Relaxed surfaces of TlF2O2H3 (Cm)

Miller indices refer to the conventional cell with roughly a = 6.6 Å, b = 4.1 Å, c = 6.4 Å, beta = 117.4°. A slab's termination, or an adsorbate's site, needn't be the most stable one. Unless it was free, the lattice is the bulk crystal's, which may come from another functional.

A (20-1) slab (6 F, 9 H, 6 O and 3 Tl atoms), relaxed in r2SCAN+rVV10 with the first 8 atoms held:
24
Lattice="4.0234 0 0 -2.0117 5.3678 0 0 0 23.8929" pbc="T T F"
H 0 2.228 10.64
F 2.012 0.265 10.747
O 0 2.105 11.624
Tl 0 0.017 12.006
H 1.171 2.798 12.099
H 2.852 2.798 12.099
O 2.012 3.277 12.484
F 0 5.054 13.253
H 2.012 1.182 6.938
F 2.012 4.562 7.419
O 2.012 1.289 7.897
H 0.824 2.069 8.39
H 3.199 2.069 8.39
Tl 0 4.665 8.708
O 0 2.501 8.81
F 2.012 4.247 9.887
F 0 1.06 13.993
H 2.012 3.031 14.257
O 2.012 2.879 15.225
Tl 2.012 0.787 15.433
H -0.805 3.64 15.818
H 0.805 3.64 15.818
O 0 4.151 16.161
F 0 0.837 16.51

A (20-1) slab (12 F, 18 H, 12 O and 6 Tl atoms), relaxed in r2SCAN+rVV10 with the first 20 atoms held:
48
Lattice="5.7324 0 0 2.8239 7.535 0 0 0 24.7209" pbc="T T F"
H 3.498 2.986 10.64
H 4.91 6.753 10.64
F 0.954 1.791 10.747
F 2.366 5.558 10.747
O 3.383 3.029 11.624
O 4.795 6.796 11.624
Tl 1.428 3.762 12.006
Tl 2.84 7.529 12.006
H 3.031 0.115 12.099
H 3.621 1.689 12.099
H 4.443 3.882 12.099
H 5.033 5.456 12.099
O 3.774 0.734 12.484
O 5.186 4.501 12.484
F 6.144 1.994 13.253
F 7.556 5.761 13.253
H 3.454 0.854 14.081
H 4.866 4.621 14.081
F 2.322 3.427 14.188
F 3.734 7.194 14.188
H 1.732 1.515 7.082
F 4.652 0.363 7.501
F 6.206 4.175 7.509
O 1.708 1.508 8.048
O 3.183 5.278 7.991
H 3.354 4.355 8.371
H 3.924 5.849 8.398
Tl 5.572 2.22 8.628
Tl 6.99 5.978 8.62
H 2.136 0.034 8.675
H 3.008 2.339 8.665
O 3.68 2.964 9.05
O 5.055 6.659 9.065
F 4.687 0.392 10.079
F 6.085 4.167 10.083
O 3.298 0.919 15.086
O 4.71 4.684 15.085
Tl 1.248 1.679 15.314
Tl 2.653 5.453 15.339
H 3.993 1.572 15.476
H 4.805 3.74 15.48
H 5.801 5.587 15.872
H 6.357 7.049 15.889
O 5.088 2.396 16.043
O 6.525 6.145 16.264
F 2.084 3.561 16.599
F 3.42 7.3 16.586
H 5.112 2.376 17.009

A (20-1) slab (16 F, 24 H, 16 O and 8 Tl atoms), relaxed in r2SCAN+rVV10 with the first 26 atoms held:
64
Lattice="5.7931 0 0 2.8444 7.5389 0 0 0 28.0101" pbc="T T F"
F 3.289 3.429 11.495
F 7.608 7.198 11.495
O 2.315 0.94 12.303
O 6.634 4.709 12.303
H 6.478 3.758 12.696
H 5.004 7.528 12.696
Tl 4.295 1.673 12.766
Tl 2.82 5.443 12.766
H 1.092 1.854 12.88
H 5.411 5.624 12.88
O 6.202 2.462 13.263
O 4.728 6.232 13.263
F 3.768 3.637 14.005
F 8.086 7.407 14.005
H 6.478 2.508 14.678
H 5.004 6.278 14.678
F 3.289 1.282 14.897
F 7.608 5.051 14.897
O 6.634 2.562 15.705
O 5.16 6.332 15.705
H 0.685 1.611 16.099
H 5.004 5.381 16.099
Tl 2.82 3.296 16.168
Tl 7.139 7.065 16.168
H 5.411 3.477 16.282
H 3.936 7.246 16.282
F 5.677 4.569 7.431
H 2.017 3.605 7.84
H 6.478 6.403 7.868
F 3.485 6.27 8.105
F 4.843 1.864 8.367
O 2.33 3.42 8.741
O 6.543 6.779 8.768
Tl 4.3 4.122 8.973
H 2.674 0.384 9.196
H 2.184 1.94 9.272
H 6.39 5.951 9.344
Tl 5.705 0.193 9.482
H 6.914 4.071 9.543
O 2.069 1.018 9.675
O 6.178 4.597 9.978
F 3.811 5.924 10.628
F 5.523 1.932 10.832
H 6.372 4.616 11.074
H 2.236 0.937 11.299
O 4.729 4.055 16.73
O 0.382 0.239 16.758
F 3.174 1.61 17.621
F 2.006 4.681 17.7
F 6.401 6.726 18.321
H 0.596 0.191 18.409
H 4.833 4.045 18.379
O 0.713 0.233 19.399
O 4.92 4.068 19.379
Tl 2.701 0.865 19.689
Tl 6.823 4.885 19.704
H 4.708 2.625 19.949
H 5.362 1.14 19.981
H 3.678 4.886 20.03
H 3.203 6.409 20.04
F 1.86 2.86 20.225
O 4.587 1.691 20.332
O 2.972 5.493 20.415
F 6.025 6.601 20.921

A (20-1) slab (24 F, 36 H, 24 O and 12 Tl atoms), relaxed in r2SCAN+rVV10 with the first 39 atoms held:
96
Lattice="5.7324 0 0 -1.6286 11.428 0 0 0 28.0101" pbc="T T F"
F 4.733 0.421 11.495
F 0.368 4.23 11.495
F 1.736 8.039 11.495
O 3.73 2.995 12.303
O -0.634 6.804 12.303
O 0.734 10.614 12.303
H 2.987 2.381 12.696
H 4.355 6.191 12.696
H -0.009 10 12.696
Tl -0.028 2.246 12.766
Tl 1.34 6.055 12.766
Tl 2.707 9.865 12.766
H 2.042 0.679 12.88
H 3.41 4.488 12.88
H -0.955 8.298 12.88
O 1.927 1.586 13.263
O 3.295 5.395 13.263
O -1.069 9.205 13.263
F 5.23 0.263 14.005
F 0.866 4.072 14.005
F 2.234 7.881 14.005
H 2.165 1.439 14.678
H 3.533 5.249 14.678
H -0.831 9.058 14.678
F 4.688 2.612 14.897
F 0.324 6.422 14.897
F 1.692 10.231 14.897
O 2.318 1.377 15.705
O 3.686 5.187 15.705
O -0.678 8.996 15.705
H 1.576 0.763 16.099
H 2.943 4.573 16.099
H 4.311 8.382 16.099
Tl 4.292 0.628 16.168
Tl -0.072 4.438 16.168
Tl 1.295 8.247 16.168
H 1.998 2.871 16.282
H 3.366 6.68 16.282
H -0.999 10.489 16.282
F 1.005 0.22 7.59
F 1.221 3.231 7.575
H 0.62 8.632 7.845
H 3.441 0.765 7.895
H -0.481 4.336 7.857
F 3.31 9.396 8.156
F 2.033 5.98 8.284
O 3.641 0.79 8.844
O -0.653 4.635 8.769
O 0.627 8.506 8.804
H 4.398 3.977 9.215
H 4.767 6.095 9.248
H -0.363 7.647 9.259
Tl 3.961 11.407 9.284
Tl 2.603 7.764 9.399
H 0.434 9.845 9.441
H 0.991 11.402 9.434
H 3.471 2.243 9.473
Tl 1.479 3.998 9.47
O 4.67 6.982 9.709
O 3.447 3.153 9.898
O 0.328 10.744 9.913
F 0.744 1.936 10.366
F 3.67 9.471 10.675
F 2.383 5.678 10.755
H 3.619 3.031 11.204
H -0.769 6.832 11.305
H 0.589 10.648 11.263
O 1.867 3.77 16.693
O 3.203 7.561 16.71
O -1.128 11.404 16.676
F 2.184 10.062 17.447
F 4.903 2.856 17.563
F 0.389 6.112 17.569
F 3.27 0.986 18.188
F 0.263 8.592 18.193
H -0.976 11.256 18.34
H 1.939 3.625 18.39
H 3.397 7.476 18.394
O -0.841 11.19 19.323
O 2.04 3.57 19.378
O 3.506 7.414 19.38
Tl 1.113 10.453 19.527
Tl 3.924 2.661 19.63
Tl -0.209 6.852 19.643
H 0.858 2.704 19.947
F 4.765 4.744 19.928
H 3.18 8.836 19.949
H 3.76 10.335 19.905
H 0.41 1.163 19.98
H 1.755 5.032 19.965
H 2.413 6.509 19.981
O 0.151 2.079 20.319
O 1.633 5.963 20.338
O 2.996 9.774 20.281
F 3.236 0.892 20.775
F 0.383 8.652 20.776
